Relaxed point defects in ScInSe2 (P63/mmc)

Each is one defect in a periodic cell, named by the atoms that it adds and removes. Nearby atoms may have rearranged, and its site needn't be the most stable one. Unless it was free, the lattice is the bulk crystal's, which may come from another functional.

One Se vacancy (In14Sc14Se27, charge +2), loosely relaxed in r2SCAN+rVV10:
55
Lattice="-7.7526 6.7139 0 -9.6907 -3.357 0 -1.9381 3.357 15.3021" pbc="T T T"
Sc -3.807 0 0.016
Sc -9.722 3.304 0.032
Sc -13.594 3.424 0.011
Sc -5.82 3.358 0
Se -5.828 -1.089 1.534
Se -11.654 2.211 1.541
Se -7.733 2.193 1.529
Se -15.551 2.259 1.505
Se -3.839 2.273 1.516
Se -9.652 5.595 1.527
In -13.596 1.102 3.758
In -5.808 1.135 3.759
In -11.625 4.485 3.789
In -7.723 4.465 3.772
In -9.691 0.973 4.051
In -1.829 1.162 4.057
In -15.606 4.531 4.055
Se -11.6 2.204 6.056
Se -7.77 2.208 6.081
Se -3.833 2.223 6.088
Se -13.605 5.588 6.078
Se -9.669 5.633 6.089
Se -5.835 5.627 6.099
Se -9.681 -1.131 6.227
Sc -13.57 3.361 7.614
Sc -9.695 3.361 7.607
Sc -5.806 3.354 7.608
Sc -11.631 6.706 7.629
Sc -11.641 0.009 7.685
Sc -7.733 0.018 7.697
Sc -7.755 6.696 7.712
Se -13.581 1.132 9.137
Se -11.637 4.466 9.118
Se -5.797 1.141 9.178
Se -9.703 1.16 9.171
Se -15.487 4.483 9.229
Se -7.741 4.452 9.187
Se -9.72 7.817 9.229
In -9.751 5.501 11.35
In -5.736 5.59 11.357
In -17.496 5.674 11.361
In -7.771 2.191 11.459
In -11.642 2.264 11.525
In -3.921 2.297 11.473
In -13.488 5.608 11.457
Se -15.569 4.546 13.692
Se -7.657 4.51 13.697
Se -9.717 7.74 13.685
Se -13.557 7.833 13.783
Se -9.764 1.175 13.872
Se -11.631 4.393 13.901
Se -3.797 4.528 13.881
Sc -13.774 3.49 15.185
Sc -9.468 3.478 15.183
Sc -9.695 9.832 15.17

One Se vacancy (In14Sc14Se27, charge +1, atomic moments summing to 0.4 μB), loosely relaxed in r2SCAN+rVV10:
55
Lattice="-7.7526 6.7139 0 -9.6907 -3.357 0 -1.9381 3.357 15.3021" pbc="T T T"
Sc -3.826 -0.002 0.037
Sc -9.72 3.306 0.038
Sc -13.6 3.415 0.021
Sc -5.819 3.358 0.032
Se -11.662 2.213 1.539
Se -7.748 2.193 1.548
Se -15.552 2.268 1.524
Se -3.842 2.268 1.546
Se -9.653 5.609 1.538
Se -5.841 -1.1 1.556
In -9.705 0.981 3.761
In -1.758 1.242 3.769
In -15.692 4.588 3.816
In -5.742 1.109 3.858
In -13.604 1.162 3.855
In -7.756 4.425 3.86
In -11.547 4.482 3.883
Se -11.61 2.206 6.098
Se -7.753 2.211 6.103
Se -3.835 2.224 6.097
Se -13.599 5.581 6.085
Se -9.67 5.619 6.107
Se -5.829 5.612 6.114
Se -9.681 -1.129 6.206
Sc -5.801 3.349 7.62
Sc -13.571 3.352 7.62
Sc -9.687 3.362 7.617
Sc -11.64 6.703 7.622
Sc -11.628 -0.005 7.672
Sc -7.746 0.006 7.675
Sc -7.75 6.71 7.689
Se -11.637 4.467 9.14
Se -13.568 1.126 9.162
Se -9.698 1.148 9.187
Se -5.806 1.125 9.191
Se -15.495 4.482 9.227
Se -7.741 4.462 9.192
Se -9.716 7.812 9.226
In -7.772 2.217 11.449
In -9.736 5.516 11.354
In -17.486 5.648 11.354
In -5.756 5.586 11.365
In -11.639 2.257 11.512
In -3.914 2.269 11.465
In -13.511 5.601 11.455
Se -15.556 4.525 13.736
Se -7.686 4.503 13.748
Se -9.709 7.754 13.729
Se -13.564 7.836 13.797
Se -9.751 1.167 13.852
Se -11.632 4.414 13.873
Se -3.822 4.513 13.863
Sc -9.524 3.448 15.218
Sc -13.726 3.457 15.213
Sc -9.693 9.882 15.19

One Sc vacancy (In14Sc13Se28, charge -3), relaxed in r2SCAN+rVV10:
55
Lattice="-7.7526 6.7139 0 -9.6907 -3.357 0 -1.9381 3.357 15.3021" pbc="T T T"
Sc -7.8 -0.053 0.011
Sc -3.806 -0.014 0.015
Sc -5.837 3.423 0.03
Se -11.63 2.23 1.425
Se -5.84 -1.125 1.526
Se -7.741 2.249 1.535
Se -3.859 2.217 1.522
Se -9.712 -1.044 1.582
Se -15.406 2.215 1.615
Se -9.766 5.528 1.617
In -13.492 1.134 3.642
In -9.747 1.132 3.634
In -11.639 4.394 3.614
In -15.524 4.468 3.647
In -1.907 1.127 3.677
In -7.753 4.505 3.664
In -5.799 1.112 4.054
Se -9.697 -1.099 6.115
Se -7.739 2.231 6.112
Se -3.86 2.231 6.135
Se -13.571 5.592 6.123
Se -9.706 5.579 6.078
Se -5.789 5.588 6.082
Se -11.623 2.221 6.183
Sc -13.568 3.335 7.65
Sc -9.688 3.356 7.645
Sc -5.81 3.377 7.643
Sc -11.619 6.71 7.642
Sc -7.763 6.705 7.599
Sc -11.614 0.006 7.696
Sc -7.759 0.002 7.65
Se -7.754 4.489 9.11
Se -13.589 1.124 9.212
Se -9.672 1.134 9.214
Se -5.807 1.12 9.17
Se -15.517 4.482 9.159
Se -11.637 4.481 9.18
Se -9.681 7.811 9.179
In -13.575 5.599 11.243
In -11.622 2.206 11.627
In -3.853 2.243 11.638
In -17.471 5.586 11.615
In -7.74 2.317 11.679
In -9.631 5.582 11.657
In -5.886 5.578 11.651
Se -9.612 1.185 13.676
Se -3.97 4.497 13.677
Se -9.664 7.754 13.713
Se -15.519 4.494 13.771
Se -11.636 4.463 13.757
Se -13.538 7.837 13.766
Se -7.749 4.483 13.867
Sc -13.541 3.288 15.265
Sc -15.572 6.727 15.276
Sc -11.577 6.764 15.281

One In vacancy (In13Sc14Se28, charge -1), relaxed in r2SCAN+rVV10:
55
Lattice="-7.7526 6.7139 0 -9.6907 -3.357 0 -1.9381 3.357 15.3021" pbc="T T T"
Se -9.691 -1.129 1.531
Se -5.808 -1.126 1.532
Se -15.503 2.235 1.525
Se -11.629 2.239 1.541
Se -7.742 2.23 1.536
Se -3.879 2.233 1.531
Se -9.686 5.603 1.537
In -13.573 1.115 3.827
In -9.687 1.109 3.816
In -5.81 1.117 3.832
In -1.935 1.118 3.826
In -15.502 4.469 3.828
In -11.621 4.478 3.825
In -7.742 4.471 3.821
Se -9.684 -1.124 6.121
Se -11.633 2.228 6.109
Se -7.744 2.231 6.113
Se -3.872 2.245 6.115
Se -13.566 5.6 6.112
Se -9.676 5.593 6.111
Se -5.819 5.591 6.123
Sc -11.62 -0.001 7.677
Sc -7.757 -0.005 7.677
Sc -9.693 3.335 7.66
Sc -13.582 3.375 7.667
Sc -5.816 3.358 7.662
Sc -11.605 6.726 7.662
Sc -7.755 6.722 7.685
Se -13.569 1.124 9.185
Se -9.694 1.119 9.199
Se -5.816 1.122 9.182
Se -15.514 4.488 9.202
Se -11.629 4.484 9.167
Se -7.758 4.48 9.188
Se -9.687 7.845 9.198
In -11.581 2.212 11.466
In -7.788 2.195 11.475
In -3.821 2.216 11.48
In -13.621 5.568 11.464
In -9.689 5.664 11.498
In -5.83 5.659 11.479
Se -9.688 1.114 13.748
Se -15.51 4.485 13.752
Se -11.626 4.484 13.781
Se -7.748 4.481 13.764
Se -3.874 4.478 13.762
Se -13.562 7.835 13.772
Se -9.682 7.838 13.753
Sc -11.619 -0.002 15.271
Sc -9.692 3.332 15.286
Sc -13.581 3.372 15.284
Sc -5.81 3.357 15.294
Sc -15.507 6.708 15.275
Sc -11.604 6.724 15.294
Sc -7.751 6.72 15.275

One interstitial Se atom (In14Sc14Se29, charge -2), relaxed in r2SCAN+rVV10:
57
Lattice="-7.7526 6.7139 0 -9.6907 -3.357 0 -1.9381 3.357 15.3021" pbc="T T T"
Sc -7.801 6.785 0.502
Se -7.757 2.296 1.317
Se -5.87 -1.058 1.354
Se -9.698 -0.759 1.407
Se -15.293 2.156 1.393
Se -11.646 2.277 1.392
Se -3.894 2.251 1.399
Se -9.944 5.441 1.373
Se -7.863 6.846 3.374
In -13.491 0.98 3.713
In -5.901 1.068 3.738
In -11.889 4.277 3.728
In -9.481 1.053 3.844
In -7.187 4.204 3.826
In -2.798 0.404 3.856
In -14.967 4.089 3.875
Se -9.641 -1.055 6.152
Se -11.599 2.284 6.155
Se -3.902 2.263 6.19
Se -9.691 5.577 6.221
Se -5.775 5.601 6.218
Se -7.745 2.256 6.29
Se -13.553 5.652 6.254
Sc -11.603 0.03 7.612
Sc -7.756 6.771 7.633
Sc -7.767 0.022 7.738
Sc -13.53 3.392 7.708
Sc -9.683 3.38 7.733
Sc -11.612 6.743 7.728
Sc -5.806 3.383 7.755
Se -13.519 1.146 9.192
Se -9.729 1.139 9.224
Se -15.516 4.48 9.232
Se -9.668 7.897 9.173
Se -5.793 1.165 9.291
Se -11.616 4.498 9.281
Se -7.749 4.547 9.262
In -13.593 5.609 11.4
In -5.709 5.604 11.444
In -11.653 2.167 11.541
In -7.854 2.23 11.477
In -3.789 2.328 11.534
In -17.514 5.652 11.546
In -9.696 5.754 11.463
Se -15.514 4.512 13.605
Se -11.656 4.509 13.557
Se -7.745 4.527 13.58
Se -13.58 7.88 13.565
Se -9.784 1.106 13.8
Se -3.8 4.463 13.849
Se -9.697 7.983 13.811
Sc -9.721 3.418 15.141
Sc -11.644 6.714 15.128
Sc -13.583 3.414 15.182
Sc -5.852 3.383 15.16
Sc -7.755 6.732 15.151
Sc -15.487 6.762 15.152

One interstitial Se atom (In14Sc14Se29, charge -3, atomic moments summing to 0.5 μB), relaxed in r2SCAN+rVV10:
57
Lattice="-7.7526 6.7139 0 -9.6907 -3.357 0 -1.9381 3.357 15.3021" pbc="T T T"
Sc -7.848 6.723 0.515
Se -5.842 -1.065 1.283
Se -11.634 2.255 1.329
Se -7.755 2.302 1.299
Se -10.015 5.388 1.302
Se -9.664 -0.807 1.38
Se -15.292 2.196 1.393
Se -3.867 2.244 1.367
Se -8.06 6.753 3.36
In -12.294 4.09 3.733
In -3.026 0.091 3.829
In -13.527 0.999 3.755
In -9.369 0.977 3.779
In -5.999 0.99 3.791
In -7.071 4.218 3.81
In -15.386 4.636 3.918
Se -9.593 -1.051 6.186
Se -11.558 2.3 6.203
Se -3.845 2.272 6.206
Se -5.733 5.641 6.221
Se -7.707 2.277 6.312
Se -9.669 5.585 6.286
Se -13.497 5.669 6.322
Sc -11.578 0.047 7.627
Sc -13.493 3.401 7.727
Sc -5.757 3.403 7.739
Sc -7.718 6.765 7.651
Sc -7.713 0.046 7.772
Sc -9.648 3.387 7.759
Sc -11.57 6.773 7.763
Se -9.691 1.14 9.244
Se -13.49 1.156 9.201
Se -9.618 7.918 9.188
Se -5.757 1.197 9.323
Se -15.483 4.493 9.26
Se -11.576 4.51 9.311
Se -7.703 4.56 9.277
In -13.571 5.619 11.391
In -5.679 5.611 11.444
In -11.633 2.17 11.541
In -7.843 2.247 11.502
In -3.752 2.334 11.537
In -17.499 5.65 11.546
In -9.68 5.766 11.464
Se -11.641 4.482 13.535
Se -13.576 7.875 13.51
Se -15.502 4.501 13.59
Se -7.742 4.552 13.556
Se -9.764 1.107 13.762
Se -3.774 4.452 13.83
Se -9.68 7.978 13.81
Sc -9.697 3.415 15.113
Sc -5.848 3.394 15.119
Sc -11.642 6.691 15.088
Sc -15.476 6.755 15.122
Sc -13.578 3.396 15.172
Sc -7.729 6.748 15.17

One interstitial Sc atom (In14Sc15Se28, charge +3), loosely relaxed in r2SCAN+rVV10:
57
Lattice="-7.7526 6.7139 0 -9.6907 -3.357 0 -1.9381 3.357 15.3021" pbc="T T T"
Se -9.689 -1.201 1.542
Se -5.782 -1.123 1.519
Se -11.628 2.236 1.516
Se -7.767 2.211 1.532
Se -15.566 2.274 1.544
Se -3.895 2.254 1.531
Se -9.626 5.627 1.545
Sc -7.747 6.699 3.127
In -5.815 1.106 3.461
In -9.79 1.039 3.761
In -13.578 1.244 3.767
In -11.519 4.431 3.776
In -2.385 1.427 4.145
In -7.734 3.926 4.164
In -15.049 4.777 4.167
Se -9.674 -1.131 6.041
Se -9.669 5.618 6.007
Se -5.834 5.602 6.014
Se -11.631 2.232 6.085
Se -7.763 2.185 6.157
Se -3.908 2.256 6.153
Se -13.523 5.613 6.166
Sc -13.55 3.34 7.643
Sc -9.727 3.363 7.637
Sc -7.751 6.719 7.61
Sc -11.622 0.025 7.653
Sc -7.756 -0.046 7.699
Sc -5.847 3.382 7.684
Sc -11.591 6.736 7.69
Se -7.78 4.498 9.139
Se -13.58 1.128 9.163
Se -9.69 1.129 9.165
Se -5.816 1.132 9.177
Se -15.513 4.451 9.155
Se -11.635 4.49 9.159
Se -9.668 7.841 9.16
In -3.889 2.241 11.418
In -11.634 2.258 11.417
In -7.752 2.257 11.43
In -17.436 5.583 11.422
In -5.849 5.602 11.444
In -13.583 5.599 11.488
In -9.707 5.572 11.457
Se -9.661 1.13 13.721
Se -3.894 4.502 13.72
Se -9.699 7.805 13.72
Se -15.52 4.484 13.783
Se -11.632 4.458 13.784
Se -7.755 4.481 13.771
Se -13.547 7.849 13.774
Sc -11.63 0.002 15.086
Sc -9.672 3.335 15.27
Sc -13.59 3.361 15.271
Sc -5.809 3.381 15.266
Sc -15.48 6.727 15.263
Sc -11.622 6.686 15.268
Sc -7.776 6.703 15.271

One interstitial Sc atom (In14Sc15Se28, charge +2, atomic moments summing to 0.6 μB), relaxed in r2SCAN+rVV10:
57
Lattice="-7.7526 6.7139 0 -9.6907 -3.357 0 -1.9381 3.357 15.3021" pbc="T T T"
Se -7.72 2.169 1.43
Se -9.635 -1.189 1.55
Se -5.789 -1.128 1.541
Se -11.621 2.239 1.474
Se -3.866 2.243 1.529
Se -15.588 2.218 1.65
Se -9.628 5.617 1.598
In -5.736 1.197 3.718
Sc -7.807 6.332 3.658
In -10.218 1.094 3.799
In -13.655 1.282 3.825
In -2.093 1.849 3.835
In -8.381 3.444 3.82
In -11.511 4.511 3.812
In -15.117 4.821 3.909
Se -5.891 5.614 5.935
Se -9.625 5.646 5.986
Se -9.626 -1.107 6.088
Se -11.615 2.262 6.132
Se -3.853 2.271 6.084
Se -13.539 5.617 6.085
Se -7.716 2.201 6.182
Sc -13.564 3.372 7.604
Sc -9.665 3.38 7.648
Sc -5.813 3.386 7.623
Sc -7.735 6.742 7.619
Sc -11.584 6.755 7.613
Sc -11.603 0.023 7.65
Sc -7.735 -0.012 7.686
Se -5.772 1.149 9.142
Se -13.574 1.154 9.127
Se -11.627 4.517 9.11
Se -7.738 4.513 9.148
Se -9.674 1.141 9.185
Se -15.484 4.462 9.152
Se -9.674 7.846 9.153
In -7.715 2.244 11.434
In -11.64 2.261 11.41
In -3.89 2.259 11.426
In -17.419 5.575 11.465
In -13.564 5.61 11.468
In -9.679 5.592 11.483
In -5.813 5.591 11.46
Se -9.666 1.087 13.74
Se -9.678 7.831 13.742
Se -15.498 4.478 13.79
Se -11.609 4.457 13.755
Se -7.72 4.467 13.77
Se -3.86 4.468 13.761
Se -13.555 7.842 13.801
Sc -11.611 -0.003 15.25
Sc -13.54 3.343 15.276
Sc -9.67 3.298 15.251
Sc -5.785 3.369 15.292
Sc -15.499 6.708 15.298
Sc -11.604 6.695 15.257
Sc -7.751 6.71 15.271

One interstitial In atom (In15Sc14Se28, charge +3), relaxed in r2SCAN+rVV10:
57
Lattice="-7.7526 6.7139 0 -9.6907 -3.357 0 -1.9381 3.357 15.3021" pbc="T T T"
Se -9.697 -1.126 1.329
Se -15.505 2.246 1.327
Se -9.688 5.602 1.337
Se -5.805 -1.133 1.51
Se -11.625 2.228 1.486
Se -7.759 2.247 1.519
Se -3.871 2.25 1.494
In -7.748 6.708 2.841
In -5.804 1.116 3.482
In -13.619 1.171 3.533
In -9.716 1.028 3.576
In -11.546 4.481 3.568
In -2.069 1.189 4.503
In -7.738 4.319 4.497
In -15.401 4.551 4.52
Se -11.625 2.229 6.116
Se -7.759 2.236 6.149
Se -13.572 5.591 6.136
Se -9.69 -1.118 6.197
Se -3.867 2.243 6.158
Se -9.683 5.6 6.194
Se -5.826 5.585 6.196
Sc -7.745 -0.025 7.745
Sc -11.644 0.072 7.721
Sc -13.507 3.337 7.691
Sc -9.751 3.311 7.701
Sc -5.852 3.365 7.747
Sc -11.604 6.751 7.737
Sc -7.752 6.717 7.788
Se -13.588 1.124 9.215
Se -9.677 1.126 9.229
Se -5.822 1.118 9.176
Se -15.476 4.483 9.213
Se -11.647 4.505 9.194
Se -7.775 4.459 9.222
Se -9.709 7.857 9.236
In -11.636 2.283 11.435
In -17.41 5.577 11.449
In -7.697 2.232 11.477
In -3.921 2.23 11.453
In -13.567 5.596 11.536
In -9.721 5.563 11.458
In -5.853 5.618 11.458
Se -9.636 1.166 13.633
Se -3.931 4.508 13.631
Se -9.689 7.778 13.628
Se -15.526 4.503 13.718
Se -11.624 4.451 13.729
Se -7.76 4.475 13.683
Se -13.529 7.847 13.734
Sc -11.631 0.007 14.938
Sc -13.621 3.361 15.196
Sc -9.644 3.374 15.235
Sc -5.855 3.391 15.222
Sc -11.595 6.671 15.212
Sc -7.76 6.67 15.217
Sc -15.468 6.762 15.2

One interstitial In atom (In15Sc14Se28, charge +1), relaxed in r2SCAN+rVV10:
57
Lattice="-7.7526 6.7139 0 -9.6907 -3.357 0 -1.9381 3.357 15.3021" pbc="T T T"
Se -15.438 2.202 1.439
Se -7.741 2.18 1.426
Se -5.746 -1.181 1.45
Se -9.657 -1.149 1.487
Se -11.597 2.187 1.499
Se -3.865 2.182 1.536
Se -9.619 5.528 1.555
In -6.805 -0.262 3.839
In -2.123 1.118 3.833
In -9.657 1.202 3.804
In -13.519 1.438 3.834
In -5.896 2.453 3.812
In -16.291 4.178 3.811
In -11.573 4.403 3.807
In -7.732 4.848 3.843
Se -11.589 2.182 6.146
Se -3.864 2.171 6.108
Se -9.61 5.522 6.102
Se -9.65 -1.162 6.17
Se -7.743 2.17 6.231
Se -13.495 5.522 6.199
Se -5.75 5.548 6.215
Sc -11.606 -0.059 7.66
Sc -7.717 -0.058 7.735
Sc -13.519 3.289 7.717
Sc -9.659 3.307 7.7
Sc -5.791 3.299 7.713
Sc -11.575 6.666 7.673
Sc -7.704 6.666 7.705
Se -13.526 1.054 9.205
Se -9.68 1.067 9.217
Se -5.755 1.066 9.219
Se -15.466 4.417 9.245
Se -11.587 4.443 9.204
Se -7.726 4.434 9.23
Se -9.663 7.789 9.186
In -11.617 2.188 11.479
In -7.715 2.191 11.465
In -3.841 2.187 11.487
In -17.432 5.545 11.462
In -13.521 5.546 11.476
In -5.768 5.525 11.477
In -9.679 5.561 11.464
Se -9.657 1.072 13.713
Se -15.458 4.42 13.728
Se -11.609 4.427 13.741
Se -7.696 4.433 13.731
Se -13.515 7.803 13.747
Se -9.662 7.797 13.734
Se -3.84 4.431 13.766
Sc -9.657 3.311 15.22
Sc -15.461 6.653 15.227
Sc -7.727 6.669 15.235
Sc -13.545 3.301 15.28
Sc -5.761 3.314 15.277
Sc -19.335 6.67 15.255
Sc -11.594 6.669 15.255

One interstitial In atom (In15Sc14Se28, charge +2, atomic moments summing to 0.6 μB), loosely relaxed in r2SCAN+rVV10:
57
Lattice="-7.7526 6.7139 0 -9.6907 -3.357 0 -1.9381 3.357 15.3021" pbc="T T T"
Se -9.689 -1.145 1.375
Se -15.508 2.243 1.365
Se -9.679 5.597 1.367
Se -5.801 -1.121 1.46
Se -11.623 2.233 1.48
Se -7.753 2.224 1.452
Se -3.897 2.23 1.475
In -7.74 6.678 2.953
In -5.865 1.107 3.49
In -13.619 1.143 3.593
In -9.685 1.1 3.612
In -11.557 4.492 3.616
In -2.12 1.312 4.411
In -7.765 4.171 4.392
In -15.328 4.74 4.382
Se -11.622 2.233 6.118
Se -5.822 5.588 6.147
Se -9.681 -1.105 6.187
Se -7.753 2.203 6.246
Se -3.906 2.25 6.213
Se -13.539 5.601 6.22
Se -9.691 5.604 6.157
Sc -11.641 0.057 7.708
Sc -13.528 3.33 7.68
Sc -9.743 3.332 7.702
Sc -11.607 6.738 7.749
Sc -7.749 6.71 7.711
Sc -7.735 -0.024 7.777
Sc -5.845 3.372 7.76
Se -13.573 1.132 9.228
Se -9.7 1.13 9.245
Se -5.805 1.126 9.246
Se -15.494 4.456 9.212
Se -11.647 4.483 9.215
Se -7.782 4.486 9.22
Se -9.683 7.854 9.219
In -3.885 2.238 11.45
In -11.635 2.267 11.434
In -17.419 5.572 11.436
In -9.724 5.579 11.44
In -5.836 5.61 11.446
In -7.722 2.241 11.461
In -13.567 5.574 11.503
Se -9.648 1.139 13.636
Se -3.911 4.506 13.647
Se -9.689 7.795 13.636
Se -15.498 4.486 13.718
Se -11.644 4.457 13.712
Se -7.761 4.474 13.677
Se -13.545 7.828 13.704
Sc -11.63 0.004 14.988
Sc -13.598 3.344 15.229
Sc -9.672 3.35 15.21
Sc -5.834 3.372 15.206
Sc -15.484 6.742 15.204
Sc -11.603 6.684 15.201
Sc -7.755 6.687 15.206

Se in place of one Sc atom (In14Sc13Se29, charge -1), relaxed in r2SCAN+rVV10:
56
Lattice="-7.7526 6.7139 0 -9.6907 -3.357 0 -1.9381 3.357 15.3021" pbc="T T T"
Sc -3.853 -0.011 0.043
Sc -11.631 0.018 0.145
Sc -7.786 -0.004 0.135
Se -15.543 2.228 1.417
Se -7.699 2.338 1.423
Se -11.679 2.335 1.498
Se -9.618 5.569 1.476
Se -5.81 -1.126 1.565
Se -3.928 2.247 1.558
Se -9.691 -0.687 1.979
In -9.655 1.627 3.598
In -15.529 4.462 3.74
In -1.899 1.161 3.787
In -7.784 4.448 3.819
In -5.84 1.131 3.877
In -13.679 1.199 3.852
In -11.484 4.489 3.896
Se -9.673 -1.115 6.093
Se -11.644 2.235 6.096
Se -3.885 2.24 6.088
Se -13.564 5.608 6.089
Se -9.664 5.594 6.139
Se -5.839 5.582 6.15
Se -7.721 2.239 6.177
Sc -11.625 -0.029 7.622
Sc -7.75 -0.002 7.649
Sc -13.578 3.357 7.619
Sc -9.688 3.361 7.649
Sc -5.8 3.363 7.681
Sc -11.626 6.72 7.65
Sc -7.753 6.747 7.675
Se -13.537 1.136 9.149
Se -11.656 4.479 9.123
Se -9.714 1.125 9.158
Se -5.812 1.111 9.209
Se -15.495 4.478 9.211
Se -7.734 4.484 9.205
Se -9.704 7.834 9.205
In -7.893 2.228 11.409
In -5.699 5.519 11.444
In -13.539 5.585 11.421
In -11.595 2.269 11.48
In -17.48 5.554 11.51
In -3.849 2.254 11.559
In -9.723 5.09 11.703
Se -9.689 7.403 13.321
Se -15.45 4.47 13.741
Se -13.569 7.843 13.734
Se -9.759 1.15 13.821
Se -7.7 4.382 13.803
Se -11.68 4.379 13.877
Se -3.838 4.49 13.881
Sc -11.593 6.72 15.165
Sc -7.749 6.7 15.154
Se -11.628 0.002 15.299
Sc -15.525 6.727 15.256

Se in place of one Sc atom (In14Sc13Se29, charge -3), loosely relaxed in r2SCAN+rVV10:
56
Lattice="-7.7526 6.7139 0 -9.6907 -3.357 0 -1.9381 3.357 15.3021" pbc="T T T"
Sc -7.806 0.01 0.002
Sc -13.602 3.401 0.046
Sc -3.834 0.037 0.108
Sc -5.805 3.472 0.106
Se -11.537 2.291 1.388
Se -9.712 -1.064 1.513
Se -7.741 2.259 1.544
Se -5.885 -1.075 1.557
Se -3.847 2.28 1.581
Se -15.223 2.24 1.916
Se -9.975 5.537 1.879
In -9.777 1.082 3.537
In -11.849 4.322 3.636
In -1.896 1.209 3.687
In -15.543 4.566 3.728
In -13.27 1.17 3.757
In -7.791 4.504 3.797
In -5.827 1.146 4.014
Se -7.75 2.258 6.109
Se -3.854 2.273 6.14
Se -9.724 5.624 6.068
Se -5.79 5.642 6.07
Se -9.708 -1.051 6.168
Se -11.624 2.25 6.233
Se -13.583 5.635 6.156
Sc -9.687 3.397 7.619
Sc -5.799 3.404 7.611
Sc -11.629 6.752 7.646
Sc -7.775 6.763 7.595
Sc -11.616 0.047 7.74
Sc -7.78 0.043 7.677
Sc -13.58 3.375 7.66
Se -5.818 1.162 9.145
Se -7.747 4.536 9.067
Se -13.61 1.172 9.187
Se -9.671 1.206 9.228
Se -15.523 4.515 9.178
Se -11.645 4.528 9.189
Se -9.697 7.831 9.234
In -9.602 5.098 11.285
In -17.418 5.643 11.393
In -13.583 5.646 11.41
In -4.149 2.395 11.465
In -11.629 2.171 11.826
In -7.646 2.395 11.802
In -5.868 5.575 11.764
Se -9.899 7.459 12.981
Se -9.506 1.278 13.663
Se -15.548 4.549 13.793
Se -11.663 4.493 13.758
Se -3.972 4.509 13.755
Se -7.717 4.563 13.935
Se -13.54 7.891 13.868
Se -9.415 8.764 14.968
Sc -13.545 3.346 15.278
Sc -11.425 6.925 15.259

Se in place of one Sc atom (In14Sc13Se29, charge -5), loosely relaxed in r2SCAN+rVV10:
56
Lattice="-7.7526 6.7139 0 -9.6907 -3.357 0 -1.9381 3.357 15.3021" pbc="T T T"
Sc -11.657 -0.005 0.04
Sc -7.787 0.02 0.05
Sc -3.785 0.051 0.144
Sc -13.563 3.416 0.078
Se -11.483 2.353 1.338
Se -7.723 2.332 1.455
Se -3.953 2.322 1.55
Se -5.857 -1.063 1.613
Se -9.727 -0.972 1.651
Se -15.173 2.188 1.831
Se -9.887 5.533 1.863
In -13.182 1.177 3.569
In -9.801 1.221 3.598
In -1.975 1.223 3.603
In -7.734 4.514 3.637
In -11.754 4.38 3.68
In -15.498 4.483 3.713
In -5.855 1.23 4.027
Se -9.691 -0.972 6.094
Se -15.479 2.345 6.103
Se -3.901 2.367 6.109
Se -13.577 5.694 6.144
Se -9.712 5.677 6.052
Se -7.753 2.333 6.154
Se -11.634 2.355 6.25
Sc -9.689 3.466 7.645
Sc -11.606 6.848 7.62
Sc -7.78 6.848 7.593
Sc -11.624 0.108 7.687
Sc -7.76 0.097 7.68
Sc -13.601 3.451 7.696
Sc -5.822 3.492 7.657
Se -5.778 1.231 9.149
Se -7.776 4.641 9.115
Se -9.695 7.93 9.123
Se -13.6 1.235 9.183
Se -9.671 1.243 9.173
Se -15.541 4.59 9.194
Se -11.649 4.644 9.202
In -13.632 5.748 11.319
In -9.829 4.286 11.444
In -11.559 1.713 11.689
In -7.704 2.207 11.687
In -3.683 2.24 11.821
In -5.917 5.568 11.757
In -17.802 5.563 12.002
Se -9.737 6.663 12.662
Se -15.562 4.613 13.748
Se -9.443 1.304 13.783
Se -11.726 4.361 13.807
Se -4.068 4.62 13.798
Se -13.45 7.924 13.841
Se -7.655 4.444 13.952
Se -9.629 8.913 14.716
Sc -11.336 6.899 15.033
Sc -7.958 6.924 15.094

Se in place of one Sc atom (In14Sc13Se29, charge -2, atomic moments summing to 0.6 μB), relaxed in r2SCAN+rVV10:
56
Lattice="-7.7526 6.7139 0 -9.6907 -3.357 0 -1.9381 3.357 15.3021" pbc="T T T"
Se -9.691 -3.354 -0.001
Sc -13.579 3.371 0.029
Sc -11.628 -0.033 0.059
Sc -7.791 -0.007 0.141
Se -9.635 5.58 1.439
Se -3.881 2.198 1.512
Se -11.62 2.316 1.456
Se -7.71 2.351 1.459
Se -5.801 -1.119 1.579
Se -15.329 2.136 1.68
Se -9.709 -0.684 1.972
In -13.468 1.081 3.622
In -9.685 1.616 3.628
In -15.515 4.464 3.733
In -1.926 1.217 3.803
In -7.792 4.473 3.78
In -11.441 4.457 3.884
In -5.786 1.123 3.977
Se -9.708 -1.102 6.091
Se -11.633 2.237 6.148
Se -13.545 5.606 6.093
Se -9.687 5.596 6.138
Se -5.808 5.567 6.094
Se -7.715 2.244 6.152
Se -3.874 2.226 6.157
Sc -7.753 -0.003 7.62
Sc -13.582 3.34 7.617
Sc -9.689 3.358 7.648
Sc -7.735 6.724 7.624
Sc -11.642 -0.006 7.675
Sc -5.797 3.377 7.682
Sc -11.625 6.721 7.679
Se -15.504 4.492 9.142
Se -11.662 4.474 9.145
Se -9.692 1.121 9.161
Se -5.834 1.111 9.206
Se -13.571 1.15 9.205
Se -7.747 4.481 9.15
Se -9.67 7.82 9.208
In -13.591 5.595 11.32
In -7.938 2.261 11.415
In -11.586 2.244 11.518
In -17.452 5.5 11.499
In -3.863 2.254 11.568
In -9.692 5.103 11.671
In -5.912 5.635 11.677
Se -9.668 7.404 13.328
Se -4.05 4.582 13.617
Se -13.577 7.837 13.721
Se -11.668 4.366 13.842
Se -7.758 4.401 13.842
Se -15.498 4.519 13.787
Se -9.744 1.138 13.859
Sc -11.587 6.724 15.158
Sc -7.75 6.749 15.24
Sc -5.8 3.347 15.27
